Relaxed structures: Fm-3m PbS(100) on P3121 BaZnO2(01-12)

4 cells of PbS(100) on 1 of BaZnO2(01-12), with [001] along [2-1-10]; the film is strained by +2.3% and −1.4% in the plane and +0.1% along its normal. The learned potential PET-MAD placed the film on the substrate, for up to three pairs of terminations. DFT then relaxed up to 6 Å on each side of the interface, with the rest of the substrate held and the rest of the film rigid, and the same atoms of each slab alone.

The interface (21 Ba, 42 O, 32 Pb, 32 S and 21 Zn atoms), relaxed in r2SCAN+rVV10:
148
Lattice="5.8628 0 0 0 12.1664 0 0 0 56" pbc="T T F"
O 5.494 4.646 7.202
O 2.184 8.601 7.523
Ba 0.951 2.705 7.99
Ba 0.938 6.504 8.101
O 4.271 2.102 8.291
Zn 3.776 8.876 8.282
Ba 0.9 10.531 8.332
Zn 4.161 4.153 8.368
Zn 3.622 0.426 8.516
O 4.136 10.837 8.485
O 2.493 4.559 9.189
O 5.131 8.227 9.369
O 1.939 0.644 9.572
O 5.36 4.191 10.209
Zn 1.229 4.691 10.765
O 1.283 10.137 10.903
Ba 3.809 2.365 11.008
Ba 3.975 6.27 10.996
Zn 0.51 8.388 10.972
O 1.332 6.688 11.108
Ba 3.903 10.457 11.129
Zn 1.193 12.135 11.202
O 5.353 0.359 11.971
O 2.119 3.97 12.307
O 5.044 8.648 12.505
O 2.423 0.03 12.839
Zn 4.147 0.458 13.562
O 4.259 5.894 13.655
Ba 1.014 2.089 13.824
Zn 3.432 4.169 13.789
Ba 1.014 6.25 13.754
Ba 0.904 10.252 13.789
O 4.259 2.444 13.922
Zn 4.147 7.881 14.016
O 2.423 8.308 14.738
O 5.044 11.857 15.073
O 2.112 4.41 15.302
O 5.354 7.959 15.636
Zn 1.215 8.387 16.358
O 1.328 1.656 16.452
Ba 3.945 2.012 16.551
Ba 3.836 6.015 16.585
Ba 3.945 10.017 16.62
Zn 0.501 12.098 16.585
O 1.328 10.373 16.719
Zn 1.215 3.643 16.812
O 5.354 4.071 17.535
O 2.112 7.619 17.869
O 5.044 0.172 18.098
O 2.423 3.721 18.433
Zn 4.147 4.149 19.155
O 4.259 9.585 19.248
Ba 1.014 9.941 19.347
Ba 0.904 1.777 19.382
Ba 1.014 5.78 19.417
Zn 3.432 7.86 19.382
O 4.259 6.135 19.516
Zn 4.147 11.572 19.609
O 2.423 11.999 20.331
O 5.044 3.382 20.666
O 2.109 8.1 20.868
O 5.368 11.632 21.224
O 1.302 5.377 22.028
Zn 1.213 12.076 21.976
Ba 3.952 1.567 22.155
O 1.334 1.907 22.239
Zn 0.501 3.633 22.166
Ba 3.95 5.725 22.157
Ba 3.727 9.75 22.198
Zn 1.147 7.373 22.355
O 5.311 7.913 23.054
O 2.023 11.384 23.617
O 5.093 3.817 23.69
O 2.386 7.496 23.921
O 4.397 1.07 24.656
Zn 4.044 7.796 24.742
Ba 1.071 1.459 24.828
Ba 1.045 5.42 24.892
Ba 0.843 9.356 25.057
Zn 3.524 11.62 25.069
Zn 4.22 3.011 25.221
O 3.954 9.771 25.27
O 2.417 3.43 25.627
O 5.336 7.143 25.924
S 5.299 3.509 27.319
S 2.718 12.152 27.394
Pb 3.304 9.452 27.628
Pb 2.431 3.438 27.891
S 2.261 6.177 27.917
Pb 5.243 6.36 27.98
Pb 5.58 0.341 28.143
S 0.004 9.774 28.183
S 5.603 0.551 30.88
Pb 2.627 6.497 30.865
S 2.777 9.744 30.948
Pb 2.7 0.357 31.039
Pb 5.706 9.489 31.007
Pb 5.591 3.612 31.084
S 2.785 3.654 31.12
S 5.693 6.573 31.132
S 2.729 0.508 33.942
Pb 5.66 0.508 33.942
Pb 2.729 3.55 33.942
S 5.66 3.55 33.942
S 2.729 6.591 33.942
Pb 5.66 6.591 33.942
Pb 2.729 9.633 33.942
S 5.66 9.633 33.942
Pb 2.729 0.508 36.917
S 5.66 0.508 36.917
S 2.729 3.55 36.917
Pb 5.66 3.55 36.917
Pb 2.729 6.591 36.917
S 5.66 6.591 36.917
S 2.729 9.633 36.917
Pb 5.66 9.633 36.917
S 2.729 0.508 39.892
Pb 5.66 0.508 39.892
Pb 2.729 3.55 39.892
S 5.66 3.55 39.892
S 2.729 6.591 39.892
Pb 5.66 6.591 39.892
Pb 2.729 9.633 39.892
S 5.66 9.633 39.892
Pb 2.729 0.508 42.866
S 5.66 0.508 42.866
S 2.729 3.55 42.866
Pb 5.66 3.55 42.866
Pb 2.729 6.591 42.866
S 5.66 6.591 42.866
S 2.729 9.633 42.866
Pb 5.66 9.633 42.866
S 2.736 0.492 46.016
Pb 5.665 0.504 45.976
Pb 2.733 3.546 45.976
S 5.667 3.533 46.016
S 2.736 6.575 46.016
Pb 5.665 6.587 45.976
Pb 2.733 9.629 45.976
S 5.667 9.617 46.016
S 5.667 0.476 48.745
S 2.735 3.518 48.745
S 5.667 6.56 48.745
S 2.735 9.601 48.745
Pb 2.729 0.52 48.784
Pb 5.66 3.562 48.784
Pb 2.729 6.603 48.784
Pb 5.66 9.645 48.784

The strained slab of Fm-3m PbS(100) alone (32 Pb and 32 S atoms), relaxed in r2SCAN+rVV10:
64
Lattice="5.8628 0 0 0 12.1664 0 0 0 34.56" pbc="T T F"
S 2.715 0.336 6.947
Pb 5.645 0.373 6.899
Pb 2.71 3.624 6.9
S 5.652 3.664 6.945
S 2.715 6.421 6.948
Pb 5.643 6.459 6.9
Pb 2.71 9.708 6.9
S 5.651 9.747 6.944
Pb 2.714 0.483 9.72
S 5.648 0.486 9.681
S 2.719 3.506 9.68
Pb 5.647 3.535 9.72
Pb 2.714 6.565 9.721
S 5.648 6.57 9.68
S 2.719 9.591 9.68
Pb 5.648 9.618 9.718
S 2.712 0.489 12.819
Pb 5.643 0.489 12.819
Pb 2.712 3.531 12.819
S 5.643 3.531 12.819
S 2.712 6.572 12.819
Pb 5.643 6.572 12.819
Pb 2.712 9.614 12.819
S 5.643 9.614 12.819
Pb 2.712 0.489 15.794
S 5.643 0.489 15.794
S 2.712 3.531 15.794
Pb 5.643 3.531 15.794
Pb 2.712 6.572 15.794
S 5.643 6.572 15.794
S 2.712 9.614 15.794
Pb 5.643 9.614 15.794
S 2.712 0.489 18.768
Pb 5.643 0.489 18.768
Pb 2.712 3.531 18.768
S 5.643 3.531 18.768
S 2.712 6.572 18.768
Pb 5.643 6.572 18.768
Pb 2.712 9.614 18.768
S 5.643 9.614 18.768
Pb 2.712 0.489 21.743
S 5.643 0.489 21.743
S 2.712 3.531 21.743
Pb 5.643 3.531 21.743
Pb 2.712 6.572 21.743
S 5.643 6.572 21.743
S 2.712 9.614 21.743
Pb 5.643 9.614 21.743
S 2.719 0.473 24.893
Pb 5.647 0.486 24.852
Pb 2.716 3.527 24.852
S 5.65 3.515 24.893
S 2.719 6.556 24.893
Pb 5.647 6.569 24.852
Pb 2.716 9.61 24.852
S 5.65 9.598 24.893
S 5.649 0.458 27.622
S 2.718 3.499 27.622
S 5.649 6.541 27.622
S 2.718 9.583 27.622
Pb 2.711 0.502 27.661
Pb 5.643 3.543 27.661
Pb 2.711 6.585 27.661
Pb 5.643 9.626 27.661
